Relaxed surfaces of SrY2Rh9 (R-3m)

Miller indices refer to the conventional cell with roughly a = 5.3 Å, c = 26.2 Å. A slab's termination, or an adsorbate's site, needn't be the most stable one. Unless it was free, the lattice is the bulk crystal's, which may come from another functional.

A (0001) slab (9 Rh, 1 Sr and 2 Y atoms), relaxed in RPBE with the first 6 atoms held:
12
Lattice="5.3623 0 0 -2.6812 4.6439 0 0 0 21.9962" pbc="T T F"
Sr 0 3.096 6.189
Rh 2.681 1.548 6.535
Rh 0 0 6.566
Rh 1.339 0.773 8.657
Rh 4.023 0.773 8.657
Rh 2.681 3.097 8.657
Y 0 3.096 10.15
Rh 0 0 10.816
Y 2.681 1.548 11.665
Rh 0 1.56 12.908
Rh -1.33 3.864 12.908
Rh 1.33 3.864 12.908

A (0001) slab with H added as an adsorbate (1 H, 27 Rh, 3 Sr and 6 Y atoms), relaxed in RPBE with the first 18 atoms held:
37
Lattice="0 9.2878 0 -8.0435 4.6439 0 0 0 21.9962" pbc="T T F"
Rh 0 1.562 6.567
Rh -6.691 3.863 6.567
Rh -4.034 3.863 6.567
Rh -1.329 3.863 6.567
Rh -2.681 6.206 6.567
Rh -6.715 8.507 6.567
Rh -4.01 8.507 6.567
Rh -1.353 8.507 6.567
Rh -5.362 10.85 6.567
Y -2.681 1.548 7.822
Y -5.362 6.192 7.822
Y 0 6.192 7.822
Rh 0 0 8.645
Rh -2.681 4.644 8.645
Rh -5.362 9.288 8.645
Y -5.362 3.096 9.383
Y 0 3.096 9.383
Y -2.681 7.74 9.383
Rh -1.378 0.83 10.742
Rh -6.657 5.457 10.769
Rh -4.048 5.472 10.762
Rh -1.3 5.465 10.762
Rh -6.735 10.107 10.763
Rh -3.983 10.114 10.766
Rh -2.682 3.134 10.908
Rh -5.355 7.783 10.924
Rh -8.027 12.423 10.901
Rh -0.052 0.25 12.896
Rh -2.67 4.867 12.877
Rh -0.013 6.083 12.949
Rh -5.368 9.539 12.881
Rh -5.332 6.087 12.955
Rh -2.656 10.736 12.981
Sr -5.387 3.172 13.306
Sr -8.007 7.804 13.32
Sr -2.685 7.799 13.309
H -1.331 0.85 14.047

A (0001) slab with H added as an adsorbate (1 H, 27 Rh, 3 Sr and 6 Y atoms), relaxed in RPBE with the first 18 atoms held:
37
Lattice="0 9.2878 0 -8.0435 4.6439 0 0 0 21.9962" pbc="T T F"
Sr -5.362 3.096 6.189
Sr 0 3.096 6.189
Sr -2.681 7.74 6.189
Rh -2.681 1.548 6.535
Rh -5.362 6.192 6.535
Rh 0 6.192 6.535
Rh 0 0 6.566
Rh -2.681 4.644 6.566
Rh -5.362 9.288 6.566
Rh -1.339 0.773 8.657
Rh -2.681 3.097 8.657
Rh -6.704 5.417 8.657
Rh -4.02 5.417 8.657
Rh -1.342 5.417 8.657
Rh -5.362 7.741 8.657
Rh 0 7.741 8.657
Rh -6.702 10.061 8.657
Rh -4.023 10.061 8.657
Y -5.344 3.086 10.133
Y 0 3.117 10.133
Y -2.699 7.73 10.133
Rh 0 0 10.836
Rh -2.681 4.644 10.813
Rh -5.362 9.288 10.813
Y -2.665 1.539 11.669
Y -5.379 6.182 11.669
Y 0 6.211 11.669
Rh 0 1.582 12.93
Rh -4.021 3.849 12.901
Rh -6.673 3.853 12.93
Rh -1.323 3.881 12.901
Rh -2.7 6.202 12.901
Rh -6.721 8.525 12.901
Rh -4.023 8.493 12.901
Rh -1.37 8.497 12.93
Rh -5.344 10.845 12.901
H 0 0 13.899

A (0001) slab with H added as an adsorbate (1 H, 27 Rh, 3 Sr and 6 Y atoms), relaxed in RPBE with the first 18 atoms held:
37
Lattice="0 9.2878 0 -8.0435 4.6439 0 0 0 21.9962" pbc="T T F"
Sr -5.362 3.096 6.189
Sr 0 3.096 6.189
Sr -2.681 7.74 6.189
Rh -2.681 1.548 6.535
Rh -5.362 6.192 6.535
Rh 0 6.192 6.535
Rh 0 0 6.566
Rh -2.681 4.644 6.566
Rh -5.362 9.288 6.566
Rh -1.339 0.773 8.657
Rh -2.681 3.097 8.657
Rh -6.704 5.417 8.657
Rh -4.02 5.417 8.657
Rh -1.342 5.417 8.657
Rh -5.362 7.741 8.657
Rh 0 7.741 8.657
Rh -6.702 10.061 8.657
Rh -4.023 10.061 8.657
Y -5.362 3.096 10.157
Y 0 3.096 10.162
Y -2.681 7.74 10.157
Rh -2.707 4.659 10.814
Rh -5.337 9.302 10.814
Rh 0.001 9.258 10.814
Y -2.651 1.565 11.684
Y -5.393 6.209 11.685
Y 0 6.157 11.685
Rh -4.047 3.88 12.907
Rh -2.704 6.209 12.908
Rh -3.996 8.525 12.907
Rh -1.345 8.486 12.907
Rh -5.34 10.852 12.907
Rh -6.7 13.13 12.908
Rh -0.001 1.519 12.951
Rh -1.366 3.884 12.951
Rh -6.678 8.528 12.95
H -0.001 3.095 13.903

A (0001) slab with H added as an adsorbate (1 H, 27 Rh, 3 Sr and 6 Y atoms), relaxed in RPBE with the first 18 atoms held:
37
Lattice="0 9.2878 0 -8.0435 4.6439 0 0 0 21.9962" pbc="T T F"
Rh 0 1.562 6.567
Rh -6.691 3.863 6.567
Rh -4.034 3.863 6.567
Rh -1.329 3.863 6.567
Rh -2.681 6.206 6.567
Rh -6.715 8.507 6.567
Rh -4.01 8.507 6.567
Rh -1.353 8.507 6.567
Rh -5.362 10.85 6.567
Y -2.681 1.548 7.822
Y -5.362 6.192 7.822
Y 0 6.192 7.822
Rh 0 0 8.645
Rh -2.681 4.644 8.645
Rh -5.362 9.288 8.645
Y -5.362 3.096 9.383
Y 0 3.096 9.383
Y -2.681 7.74 9.383
Rh -1.376 0.845 10.728
Rh -6.667 5.489 10.728
Rh -4.05 5.491 10.746
Rh -1.3 5.468 10.749
Rh -6.744 10.112 10.749
Rh -3.993 10.135 10.746
Rh -2.693 3.151 10.931
Rh -5.351 7.795 10.931
Rh 0 7.799 10.944
Rh 0 0.313 12.933
Rh -2.703 4.912 12.875
Rh 0 6.006 12.949
Rh -5.33 6.088 12.938
Rh -5.341 9.555 12.875
Rh -2.713 10.732 12.938
Sr 0 3.142 13.358
Sr -5.462 3.192 13.357
Sr -2.581 7.836 13.357
H 0 9.226 14.53

A (0001) slab with CH3 added as an adsorbate (1 C, 3 H, 27 Rh, 3 Sr and 6 Y atoms), relaxed in RPBE with the first 18 atoms held:
40
Lattice="0 9.2878 0 -8.0435 4.6439 0 0 0 21.9962" pbc="T T F"
Sr -5.362 3.096 6.189
Sr 0 3.096 6.189
Sr -2.681 7.74 6.189
Rh -2.681 1.548 6.535
Rh -5.362 6.192 6.535
Rh 0 6.192 6.535
Rh 0 0 6.566
Rh -2.681 4.644 6.566
Rh -5.362 9.288 6.566
Rh -1.339 0.773 8.657
Rh -2.681 3.097 8.657
Rh -6.704 5.417 8.657
Rh -4.02 5.417 8.657
Rh -1.342 5.417 8.657
Rh -5.362 7.741 8.657
Rh 0 7.741 8.657
Rh -6.702 10.061 8.657
Rh -4.023 10.061 8.657
Y -5.363 3.096 10.152
Y 0 3.096 10.16
Y -2.681 7.74 10.152
Rh -2.684 4.645 10.823
Rh -5.36 9.289 10.823
Rh 0 9.285 10.823
Y -2.645 1.569 11.68
Y 0 6.15 11.679
Y -5.399 6.213 11.68
Rh -4.052 3.875 12.895
Rh -2.702 6.215 12.894
Rh -3.991 8.52 12.895
Rh -1.351 8.484 12.894
Rh -5.344 10.859 12.894
Rh -6.693 13.129 12.894
Rh -0.002 1.503 13.007
Rh -1.38 3.894 13.008
Rh -6.664 8.535 13.007
C -0.001 3.097 14.612
H -0.003 2.066 15.054
H -0.89 3.613 15.059
H -7.151 8.252 15.057

A (0001) slab with CH3 added as an adsorbate (1 C, 3 H, 27 Rh, 3 Sr and 6 Y atoms), relaxed in RPBE with the first 18 atoms held:
40
Lattice="0 9.2878 0 -8.0435 4.6439 0 0 0 21.9962" pbc="T T F"
Rh 0 1.562 6.567
Rh -6.691 3.863 6.567
Rh -4.034 3.863 6.567
Rh -1.329 3.863 6.567
Rh -2.681 6.206 6.567
Rh -6.715 8.507 6.567
Rh -4.01 8.507 6.567
Rh -1.353 8.507 6.567
Rh -5.362 10.85 6.567
Y -2.681 1.548 7.822
Y -5.362 6.192 7.822
Y 0 6.192 7.822
Rh 0 0 8.645
Rh -2.681 4.644 8.645
Rh -5.362 9.288 8.645
Y -5.362 3.096 9.383
Y 0 3.096 9.383
Y -2.681 7.74 9.383
Rh -1.379 0.803 10.791
Rh -6.672 5.469 10.757
Rh -4.05 5.467 10.795
Rh -1.303 5.464 10.763
Rh -6.739 10.124 10.759
Rh -3.993 10.117 10.76
Rh -2.678 3.134 10.924
Rh -5.364 7.784 10.914
Rh -0.012 7.785 10.918
Rh -8.021 4.918 12.913
Rh -2.641 4.883 12.887
Rh -5.382 9.536 12.877
Rh -5.472 6.081 13.021
Rh -8.028 10.719 12.957
Rh -2.711 10.712 12.961
Sr -5.332 3.166 13.234
Sr -0.031 3.181 13.273
Sr -2.711 7.788 13.251
C -6.409 5.609 14.905
H -7.446 5.144 14.951
H -5.785 4.93 15.516
H -6.493 6.532 15.507

A (0001) slab with CH3 added as an adsorbate (1 C, 3 H, 27 Rh, 3 Sr and 6 Y atoms), relaxed in RPBE with the first 18 atoms held:
40
Lattice="0 9.2878 0 -8.0435 4.6439 0 0 0 21.9962" pbc="T T F"
Rh 0 1.562 6.567
Rh -6.691 3.863 6.567
Rh -4.034 3.863 6.567
Rh -1.329 3.863 6.567
Rh -2.681 6.206 6.567
Rh -6.715 8.507 6.567
Rh -4.01 8.507 6.567
Rh -1.353 8.507 6.567
Rh -5.362 10.85 6.567
Y -2.681 1.548 7.822
Y -5.362 6.192 7.822
Y 0 6.192 7.822
Rh 0 0 8.645
Rh -2.681 4.644 8.645
Rh -5.362 9.288 8.645
Y -5.362 3.096 9.383
Y 0 3.096 9.383
Y -2.681 7.74 9.383
Rh -4.062 5.486 10.736
Rh -1.295 5.466 10.733
Rh -6.748 10.11 10.733
Rh -3.982 10.13 10.736
Rh -1.347 0.83 10.795
Rh -6.696 5.473 10.795
Rh -2.685 3.144 10.916
Rh -5.358 7.788 10.916
Rh 0 7.8 10.968
Rh -2.686 4.904 12.866
Rh 0 6.026 12.942
Rh -5.302 6.08 12.94
Rh -5.357 9.548 12.866
Rh -2.742 10.724 12.94
Rh 0 0.308 13.029
Sr -5.42 3.177 13.28
Sr 0 3.152 13.296
Sr -2.623 7.821 13.28
C 0 0.404 15.189
H -0.889 0.917 15.596
H -7.154 5.561 15.596
H 0 8.675 15.619

A (0001) slab (18 Rh, 2 Sr and 4 Y atoms), relaxed in r2SCAN with the first 11 atoms held:
24
Lattice="5.2817 0 0 -2.6408 4.5741 0 0 0 30.566" pbc="T T F"
Rh 0 0 12.046
Y 2.641 1.525 12.777
Rh 0 1.521 14.218
Rh -1.323 3.813 14.218
Rh 1.323 3.813 14.218
Rh 0 3.049 16.348
Rh 0 0 16.392
Sr 2.641 1.525 16.37
Rh 0 1.528 18.522
Rh -1.317 3.81 18.522
Rh 1.317 3.81 18.522
Sr 0 3.049 7.377
Rh 0 0 7.846
Rh 2.641 1.525 7.809
Rh 1.335 0.771 9.898
Rh 3.947 0.771 9.898
Rh 2.641 3.033 9.898
Y 0 3.049 11.282
Y 2.641 1.525 20.033
Rh 0 3.049 20.682
Y 0 0 21.526
Rh 2.641 0.008 22.737
Rh 1.327 2.283 22.737
Rh 3.954 2.283 22.737

A (10-11) slab (54 Rh, 6 Sr and 12 Y atoms), relaxed in r2SCAN:
72
Lattice="9.1699 0 0 3.0422 10.1159 0 0 0 28.9138" pbc="T T F"
Sr 3.206 10.11 7.703
Rh 7.848 3.088 8.193
Rh 9.461 8.308 8.195
Y 5.639 1.1 8.449
Y 7.267 6.084 8.481
Rh 0.979 2.586 9.305
Rh 2.49 7.505 9.357
Rh 2.698 0.606 9.63
Rh 3.506 3.028 9.593
Rh 4.334 5.639 9.577
Rh 5.036 8.096 9.605
Rh 7.543 8.808 9.84
Rh 6.03 3.655 9.965
Rh 1.884 4.982 10.286
Rh 7.854 1.778 10.388
Rh 8.524 4.364 10.397
Rh 9.266 6.882 10.387
Rh 10.038 9.431 10.414
Rh 3.416 9.915 10.576
Y 4.834 1.307 11.601
Y 6.351 6.356 11.603
Rh 4.108 4.286 11.766
Rh 5.699 9.31 11.795
Sr 1.477 2.345 12.17
Sr 2.982 7.329 12.193
Rh 7.956 0.367 12.614
Rh 9.494 5.435 12.571
Y 7.274 3.33 12.85
Y 8.786 8.388 12.852
Rh 2.56 4.748 13.828
Rh 4.083 9.812 13.804
Rh 3.573 0.298 14.021
Rh 4.328 2.836 14.013
Rh 5.096 5.355 14.022
Rh 5.852 7.891 14.04
Rh 6.106 0.921 14.457
Rh 7.627 5.979 14.457
Rh 8.639 1.545 14.893
Rh 9.402 4.068 14.874
Rh 10.158 6.604 14.892
Rh 10.926 9.123 14.901
Rh 2.002 2.147 15.11
Rh 3.525 7.211 15.086
Y 6.469 3.57 16.062
Y 7.98 8.628 16.064
Rh 4.256 1.475 16.3
Rh 5.76 6.523 16.342
Sr 3.102 4.63 16.721
Sr 4.607 9.613 16.743
Rh 9.555 2.649 17.119
Rh 11.146 7.673 17.147
Y 7.378 0.536 17.313
Y 8.903 5.603 17.311
Rh 2.668 2.044 18.338
Rh 4.358 0.065 18.525
Rh 5.217 2.528 18.499
Rh 5.988 5.077 18.527
Rh 6.73 7.595 18.517
Rh 4.2 6.977 18.628
Rh 9.224 8.304 18.949
Rh 7.712 3.151 19.074
Rh 9.514 1.237 19.283
Rh 10.218 3.863 19.308
Rh 10.92 6.319 19.337
Rh 11.748 8.931 19.321
Rh 3.595 4.454 19.557
Rh 5.105 9.372 19.609
Y 7.987 5.875 20.433
Y 6.573 0.743 20.465
Rh 5.793 3.651 20.719
Rh 7.407 8.871 20.721
Sr 2.878 1.849 21.211

A (01-12) slab (27 Rh, 3 Sr and 6 Y atoms), relaxed in r2SCAN:
36
Lattice="5.2817 0 0 0 9.1699 0 0 0 26.9181" pbc="T T F"
Rh 1.364 1.291 7.888
Rh 3.917 1.291 7.888
Rh 0 8.177 7.95
Y 2.641 4.123 7.997
Rh 0 5.717 8.439
Sr 2.641 7.695 9.049
Rh 0 3.1 9.11
Rh 0 0.614 10.015
Y 2.641 1.856 10.421
Rh 1.328 4.908 10.52
Rh 3.954 4.908 10.52
Rh 0 7.188 10.558
Rh 1.338 8.881 12.049
Rh 3.944 8.881 12.049
Rh 2.641 6.616 12.066
Y 0 2.779 12.262
Rh 2.641 4.088 12.664
Rh 2.641 1.543 13.459
Sr 0 6.128 13.459
Rh 2.641 8.167 14.255
Y 0 0.306 14.656
Rh 1.338 3.375 14.869
Rh 3.944 3.375 14.869
Rh 2.641 5.64 14.853
Rh 0 5.068 16.36
Rh 1.328 7.347 16.398
Rh 3.954 7.347 16.398
Y 2.641 1.23 16.497
Rh 0 2.472 16.903
Rh 0 9.156 17.808
Sr 2.641 4.56 17.869
Rh 0 6.539 18.479
Y 2.641 8.133 18.921
Rh 1.364 1.794 19.03
Rh 3.917 1.794 19.03
Rh 0 4.079 18.968

A (01-18) slab (36 Rh, 4 Sr and 8 Y atoms), relaxed in r2SCAN:
48
Lattice="5.2817 0 0 0 14.9522 0 0 0 25.1365" pbc="T T F"
Rh 0 4.948 8.016
Sr 2.641 3.742 8.101
Rh 2.641 8.853 8.125
Rh 1.314 0.678 8.285
Rh 3.968 0.678 8.285
Y 0 13.041 8.363
Rh 2.641 11.265 8.595
Y 0 9.528 8.996
Rh 1.339 6.868 9.053
Rh 3.943 6.868 9.053
Rh 0 2.65 9.285
Rh 2.641 13.821 9.59
Rh 2.641 1.486 10.315
Rh 0 4.998 10.492
Rh 1.312 11.872 10.753
Rh 3.97 11.872 10.753
Y 2.641 9.194 10.991
Sr 0 0.128 11.225
Rh 0 7.536 11.247
Y 2.641 5.78 11.468
Rh 1.298 3.157 11.716
Rh 3.984 3.157 11.716
Rh 0 10.055 12.175
Rh 2.641 13.631 12.263
Rh 0 12.596 12.873
Rh 2.641 1.219 12.961
Rh 1.343 8.117 13.421
Rh 3.939 8.117 13.421
Y 0 5.494 13.668
Rh 2.641 3.738 13.89
Sr 2.641 11.146 13.912
Y 0 2.08 14.145
Rh 1.329 14.355 14.384
Rh 3.953 14.355 14.384
Rh 2.641 6.276 14.644
Rh 0 9.788 14.821
Rh 0 12.406 15.547
Rh 2.641 8.624 15.851
Y 2.641 1.746 16.14
Rh 1.302 4.406 16.083
Rh 3.98 4.406 16.083
Rh 0 0.009 16.541
Y 2.641 13.185 16.774
Rh 1.327 10.596 16.852
Rh 3.955 10.596 16.852
Rh 0 2.421 17.012
Sr 0 7.532 17.036
Rh 2.641 6.326 17.121

A (01-15) slab (54 Rh, 6 Sr and 12 Y atoms), relaxed in r2SCAN:
72
Lattice="10.5634 0 0 2.6408 11.5285 0 0 0 25.6937" pbc="T T F"
Sr 2.635 11.446 7.619
Rh 6.604 8.429 8.083
Rh 9.245 8.419 8.097
Rh 3.978 8.505 8.148
Rh 11.871 8.451 8.119
Y 5.319 5.972 8.779
Y 10.512 5.959 8.785
Rh 10.498 10.539 8.906
Rh 5.396 10.575 8.868
Rh 2.561 1.669 9.231
Rh 7.999 1.68 9.235
Rh 2.657 4.159 9.422
Rh 7.907 4.182 9.41
Rh 2.651 6.967 9.774
Rh 7.908 7 9.819
Rh 7.924 9.821 9.776
Y 5.288 2.633 10.046
Rh 2.593 9.613 9.987
Y 10.561 2.71 10.216
Rh 1.311 0.104 10.845
Rh 9.225 0.13 10.881
Rh 3.915 0.205 10.878
Rh 6.635 0.201 10.871
Sr 5.317 8.599 11.095
Sr 10.507 8.565 11.128
Rh 3.98 5.328 11.352
Rh 6.587 5.302 11.359
Rh 9.245 5.344 11.364
Rh 1.315 5.364 11.351
Y 2.671 2.79 12.173
Y 7.905 2.781 12.184
Rh 2.655 7.432 12.415
Rh 7.896 7.381 12.467
Rh 7.921 10.077 12.461
Rh 2.629 10.086 12.561
Rh 5.282 1.227 12.847
Rh 10.563 1.227 12.847
Rh 10.576 3.897 13.133
Rh 5.283 3.906 13.233
Rh 5.308 6.602 13.227
Rh 10.549 6.55 13.279
Y 5.3 11.202 13.51
Y 10.533 11.193 13.521
Rh 3.959 8.638 14.33
Rh 11.889 8.619 14.343
Rh 6.617 8.681 14.335
Rh 9.224 8.655 14.342
Sr 2.697 5.418 14.565
Sr 7.888 5.383 14.599
Rh 6.648 2.249 14.815
Rh 1.339 2.325 14.813
Rh 3.928 2.253 14.823
Rh 9.252 2.35 14.849
Y 2.644 11.273 15.477
Y 7.916 11.349 15.647
Rh 10.611 4.37 15.707
Rh 5.281 4.162 15.917
Rh 5.296 6.983 15.874
Rh 10.553 7.016 15.92
Rh 5.297 9.801 16.283
Rh 10.547 9.824 16.271
Rh 2.565 0.774 16.459
Rh 8.002 0.786 16.463
Rh 2.706 3.444 16.787
Rh 7.808 3.408 16.826
Y 2.692 8.024 16.908
Y 7.886 8.011 16.915
Rh 9.226 5.478 17.546
Rh 1.333 5.531 17.575
Rh 3.959 5.564 17.596
Rh 6.6 5.554 17.611
Sr 10.569 2.537 18.075

A (11-26) slab (45 Rh, 5 Sr and 10 Y atoms), relaxed in r2SCAN:
60
Lattice="9.1482 0 0 3.0494 10.1334 0 0 0 26.679" pbc="T T F"
Rh 2.883 7.964 7.984
Sr 2.977 4.627 8.429
Y 7.414 9.07 8.539
Rh 8.902 4.616 8.838
Rh 9.873 7.145 8.849
Rh 5.428 2.066 8.867
Rh 5.168 7.177 8.932
Rh 0.732 2.25 8.997
Rh 6.1 4.595 8.968
Rh 4.48 9.669 8.964
Y 7.65 0.242 9.235
Rh 3.083 1.368 9.803
Rh 7.523 6.547 9.868
Y 2.959 7.686 10.759
Rh 4.408 3.334 10.9
Rh 9.845 5.689 10.988
Rh 9.096 8.348 11.023
Rh 0.795 0.776 11.131
Rh 5.329 0.767 11.117
Rh 1.659 3.263 11.139
Sr 7.58 3.264 11.1
Rh 5.288 5.803 11.092
Y 6.041 8.947 11.513
Rh 3.012 5.152 12.189
Rh 10.706 10.11 12.166
Y 7.627 6.311 12.897
Sr 3.049 1.875 13.34
Rh 9.043 1.921 13.284
Rh 5.309 4.322 13.264
Rh 9.887 4.431 13.338
Rh 4.574 6.941 13.34
Rh 8.41 9.451 13.341
Rh 6.204 1.828 13.395
Rh 3.839 9.561 13.415
Y 10.669 7.572 13.782
Rh 7.59 3.772 14.513
Rh 6.136 8.73 14.49
Y 3.107 4.936 15.166
Rh 4.44 0.486 15.54
Rh 5.304 2.973 15.548
Sr 7.667 0.486 15.579
Rh 9.918 2.982 15.562
Rh 3.86 8.08 15.587
Rh 9.2 5.535 15.656
Rh 8.451 8.193 15.691
Rh 1.691 0.415 15.779
Y 6.19 6.197 15.92
Rh 10.774 7.336 16.811
Rh 3.016 2.381 16.876
Y 7.597 3.507 17.444
Rh 5.367 1.5 17.682
Rh 4.668 4.213 17.715
Rh 3.98 6.706 17.747
Rh 3.048 9.288 17.711
Rh 0.671 1.683 17.812
Rh 8.423 6.737 17.83
Rh 9.394 9.267 17.841
Y 1.734 4.812 18.14
Sr 6.171 9.256 18.25
Rh 6.265 5.919 18.695

A (02-21) slab (45 Rh, 5 Sr and 10 Y atoms), relaxed in r2SCAN with the first 19 atoms held:
60
Lattice="5.2817 0 0 -2.6408 17.3632 0 0 0 26.4094" pbc="T T F"
Rh 0 1.743 11.303
Rh -1.323 10.424 11.308
Rh 1.323 10.424 11.308
Y 2.641 3.178 11.433
Rh 2.641 8.191 11.875
Rh 2.641 12.52 12.256
Rh 2.641 16.85 12.638
Y 0 4.5 13.08
Rh 2.641 5.935 13.21
Rh -1.323 14.617 13.205
Rh 1.323 14.617 13.205
Sr 0 8.079 13.396
Rh 1.323 1.541 13.586
Rh 3.958 1.541 13.586
Rh 2.641 10.223 13.581
Y 0 11.658 13.711
Rh 0 16.672 14.153
Rh 2.641 3.638 14.535
Rh 2.641 7.967 14.916
Rh 0 12.905 7.939
Rh 0 17.256 8.339
Y 2.641 4.719 8.578
Rh 0 6.343 8.691
Rh -1.309 14.981 8.721
Rh 1.309 14.981 8.721
Sr 2.641 8.529 8.756
Rh 1.366 2 9.132
Rh 3.916 2 9.132
Rh 0 10.782 9.15
Y 2.641 12.287 9.147
Rh 2.641 17.115 9.291
Rh 0 4.08 9.883
Rh 0 8.382 10.359
Rh 1.326 6.113 10.923
Rh 3.955 6.113 10.923
Y 0 13.41 10.853
Rh 2.641 14.861 10.923
Sr 0 16.966 11.136
Y 2.641 13.06 15.298
Rh 1.33 5.748 15.498
Rh 3.952 5.748 15.498
Rh 0 14.528 15.534
Sr 2.641 16.606 15.675
Rh 2.641 1.301 15.863
Y 0 2.766 15.941
Rh -1.32 10.023 15.869
Rh 1.32 10.023 15.869
Rh 0 7.756 16.479
Rh 0 12.132 16.823
Rh 0 16.519 17.533
Y 2.641 3.937 17.593
Rh 0 5.259 17.677
Rh -1.355 14.234 17.67
Rh 1.355 14.234 17.67
Sr 2.641 7.689 18.018
Rh 1.306 1.299 18.065
Rh 3.976 1.299 18.065
Rh 0 9.879 18.096
Y 2.641 11.505 18.151
Rh 2.641 16.326 18.472

A (02-21) slab (90 Rh, 10 Sr and 20 Y atoms), relaxed in r2SCAN:
120
Lattice="5.2817 0 0 0 34.7264 0 0 0 26.791" pbc="T T F"
Rh 0 12.841 7.934
Rh 0 17.233 8.215
Rh 2.641 34.492 8.351
Y 0 22.061 8.567
Y 2.641 4.582 8.66
Sr 2.641 8.441 8.665
Rh 1.31 14.949 8.679
Rh 3.972 14.949 8.679
Rh 2.641 23.665 8.672
Sr 0 25.861 8.709
Rh 0 6.208 8.756
Rh 1.334 32.176 8.834
Rh 3.948 32.176 8.834
Rh 1.268 19.351 9.042
Rh 4.014 19.351 9.042
Rh 0 10.673 9.072
Y 2.641 12.242 9.076
Rh 2.641 17.108 9.116
Rh 2.641 28.279 9.131
Rh 1.363 1.859 9.167
Rh 3.919 1.859 9.167
Y 0 29.589 9.234
Rh 0 34.329 9.285
Rh 2.641 21.395 9.913
Rh 0 3.938 9.971
Rh 2.641 25.774 10.321
Rh 0 8.294 10.387
Y 0 13.379 10.799
Rh 2.641 14.874 10.89
Rh 1.319 23.484 10.892
Rh 3.963 23.484 10.892
Y 2.641 30.73 10.939
Rh 1.321 6.001 10.976
Rh 3.96 6.001 10.976
Sr 0 16.932 11.003
Rh 0 32.246 11.052
Rh 1.336 10.403 11.222
Rh 3.946 10.403 11.222
Rh 2.641 18.931 11.16
Sr 2.641 34.251 11.155
Rh 0 1.528 11.306
Rh 1.316 27.789 11.314
Rh 3.965 27.789 11.314
Y 0 20.505 11.422
Y 2.641 3.085 11.533
Rh 2.641 8.164 11.653
Rh 0 25.565 11.724
Rh 2.641 12.511 12.146
Rh 0 29.876 12.297
Rh 2.641 16.82 12.704
Rh 0 34.178 12.868
Y 2.641 21.899 13.025
Y 0 4.51 13.147
Rh 1.317 14.572 13.178
Rh 3.965 14.572 13.178
Rh 0 23.391 13.206
Rh 2.641 6.053 13.267
Rh 1.326 31.93 13.326
Rh 3.956 31.93 13.326
Sr 0 8.079 13.396
Sr 2.641 25.442 13.396
Rh 2.641 10.106 13.524
Rh 1.326 18.954 13.465
Rh 3.956 18.954 13.465
Rh 1.317 1.586 13.613
Rh 3.965 1.586 13.613
Y 0 11.648 13.644
Rh 0 27.494 13.585
Y 2.641 28.986 13.766
Rh 0 16.707 13.923
Rh 2.641 34.065 14.087
Rh 0 21.009 14.494
Rh 2.641 3.648 14.645
Rh 2.641 7.994 15.138
Rh 0 25.319 15.067
Y 2.641 13.074 15.258
Y 0 30.379 15.369
Rh 0 14.63 15.485
Rh 1.316 23.095 15.478
Rh 3.965 23.095 15.478
Rh 1.336 5.755 15.569
Rh 3.946 5.755 15.569
Sr 2.641 16.633 15.636
Rh 2.641 31.953 15.631
Rh 0 18.639 15.739
Rh 1.321 10.157 15.815
Rh 3.96 10.157 15.815
Sr 0 33.953 15.788
Rh 2.641 1.285 15.901
Y 2.641 20.154 15.852
Rh 1.319 27.401 15.899
Rh 3.963 27.401 15.899
Y 0 2.78 15.992
Rh 0 7.864 16.404
Rh 2.641 25.11 16.47
Rh 0 12.22 16.82
Rh 2.641 29.489 16.878
Rh 0 16.555 17.506
Rh 1.363 14.299 17.624
Rh 3.919 14.299 17.624
Y 0 21.295 17.557
Y 2.641 3.916 17.715
Rh 0 5.485 17.719
Rh 2.641 22.605 17.66
Rh 1.268 31.534 17.749
Rh 4.014 31.534 17.749
Rh 2.641 33.777 17.675
Rh 0 9.95 18.035
Rh 1.334 18.708 17.957
Rh 3.948 18.708 17.957
Rh 1.31 1.209 18.112
Rh 3.972 1.209 18.112
Sr 2.641 7.718 18.126
Y 2.641 11.576 18.131
Sr 0 25.024 18.083
Rh 2.641 27.219 18.119
Y 0 28.824 18.224
Rh 2.641 16.392 18.44
Rh 0 33.652 18.576
Rh 0 3.317 18.857
